Relaxed structures: In0.5Ga0.5P/In0.5Al0.0625Ga0.4375P on GaAs(001)

Each layer is strained to the substrate's lattice, and an alloy is one quasirandom cell.

Bulk In0.5Al0.0625Ga0.4375P, strained in its (001) plane (1 Al, 7 Ga, 8 In and 16 P atoms), relaxed in r2SCAN+rVV10:
32
Lattice="7.9917 0 0 0 7.9917 0 0 0 11.3298" pbc="T T T"
In 0.036 4.032 0.651
Ga 3.952 4.035 0.653
In 0.045 7.95 0.655
In 3.958 7.956 0.659
P 5.881 3.998 2.002
P 5.999 0.004 2.123
P 2.105 4.103 2.126
P 2.001 7.879 2.247
In 2.033 2.031 3.597
In 5.951 2.04 3.595
Ga 2.038 5.953 3.6
In 5.959 5.957 3.59
P 0.107 5.884 4.958
P 7.988 2.107 5.073
P 3.891 5.99 5.071
P 3.99 1.994 5.185
Ga 0.038 4.031 6.416
Ga 3.965 4.025 6.427
In 0.032 7.958 6.425
Ga 3.956 7.956 6.439
P 5.997 4.107 7.681
P 2.003 4 7.789
P 5.883 7.885 7.791
P 2.103 0.003 7.897
Al 5.962 5.96 9.142
Ga 2.036 2.036 9.161
In 5.959 2.036 9.152
Ga 2.034 5.962 9.151
P 0.001 5.992 10.388
P 0.111 1.995 10.504
P 3.995 5.886 10.506
P 3.886 2.105 10.621

A superlattice of the two layers (1 Al, 21 Ga, 26 In and 48 P atoms), relaxed in r2SCAN:
96
Lattice="7.9917 0 0 0 7.9917 0 0 0 33.9891" pbc="T T T"
Ga 3.996 4.025 0.706
Ga 7.988 4.036 0.692
Ga 3.995 7.95 0.715
In 7.982 7.956 0.706
P 1.995 4.001 1.976
P 5.991 4.1 2.019
P 2.103 0 2.087
P 5.88 7.88 2.131
In 2.039 2.039 3.541
In 5.956 2.03 3.5
In 2.029 5.958 3.545
Ga 5.95 5.951 3.494
P 7.865 5.989 4.86
P 7.982 1.991 4.98
P 4.114 5.885 4.981
P 4.01 2.11 5.102
Ga 4.04 4.037 6.446
In 7.949 4.03 6.438
In 7.939 7.947 6.441
In 4.034 7.958 6.441
P 2.103 4.105 7.791
P 5.887 4.001 7.913
P 1.991 7.879 7.906
P 5.986 0.005 8.028
In 2.027 2.031 9.25
Ga 2.033 5.956 9.245
Ga 5.952 2.036 9.268
Ga 5.96 5.965 9.256
P 7.988 5.89 10.5
P 7.878 2.106 10.607
P 4 5.989 10.608
P 4.099 1.995 10.714
Ga 7.946 4.034 11.945
Ga 4.027 4.026 11.957
Ga 4.036 7.954 11.969
In 7.948 7.96 11.963
P 1.99 3.999 13.175
P 2.105 0.004 13.289
P 5.986 4.097 13.32
P 5.88 7.885 13.434
In 2.026 5.958 14.748
In 2.036 2.041 14.752
In 5.954 2.031 14.801
Ga 5.948 5.952 14.785
P 7.896 5.989 16.112
P 0.023 1.992 16.237
P 4.076 5.887 16.233
P 3.97 2.109 16.358
In 0.009 4.033 17.696
Ga 3.996 4.039 17.698
In 0.011 7.945 17.697
In 3.992 7.956 17.701
P 5.889 4.003 19.078
P 2.111 4.108 19.127
P 5.999 0.003 19.197
P 2.001 7.876 19.248
In 2.035 2.032 20.597
In 5.955 2.041 20.643
Ga 2.041 5.953 20.609
In 5.963 5.96 20.645
P 0.122 5.885 21.979
P 0.013 2.109 22.09
P 3.883 5.991 22.092
P 3.98 1.995 22.201
Ga 0.047 4.032 23.425
Ga 3.963 4.024 23.436
In 0.039 7.96 23.433
Ga 3.954 7.958 23.447
P 6 4.106 24.678
P 2.006 4.001 24.792
P 5.886 7.886 24.788
P 2.105 0.004 24.899
Ga 2.039 2.037 26.15
In 5.963 2.035 26.143
Ga 2.036 5.964 26.14
Al 5.964 5.96 26.131
P 0.005 5.991 27.368
P 0.117 1.995 27.485
P 3.995 5.887 27.486
P 3.886 2.105 27.602
In 0.045 4.032 28.953
Ga 3.949 4.035 28.952
In 0.056 7.95 28.955
In 3.954 7.956 28.958
P 5.885 3.998 30.278
P 6.002 0.005 30.399
P 2.108 4.101 30.434
P 2.004 7.88 30.555
In 5.963 5.958 31.85
In 2.036 2.03 31.904
In 5.955 2.041 31.855
Ga 2.041 5.952 31.901
P 0.088 5.885 33.233
P 7.968 2.108 33.35
P 3.919 5.987 33.344
P 4.02 1.992 33.461
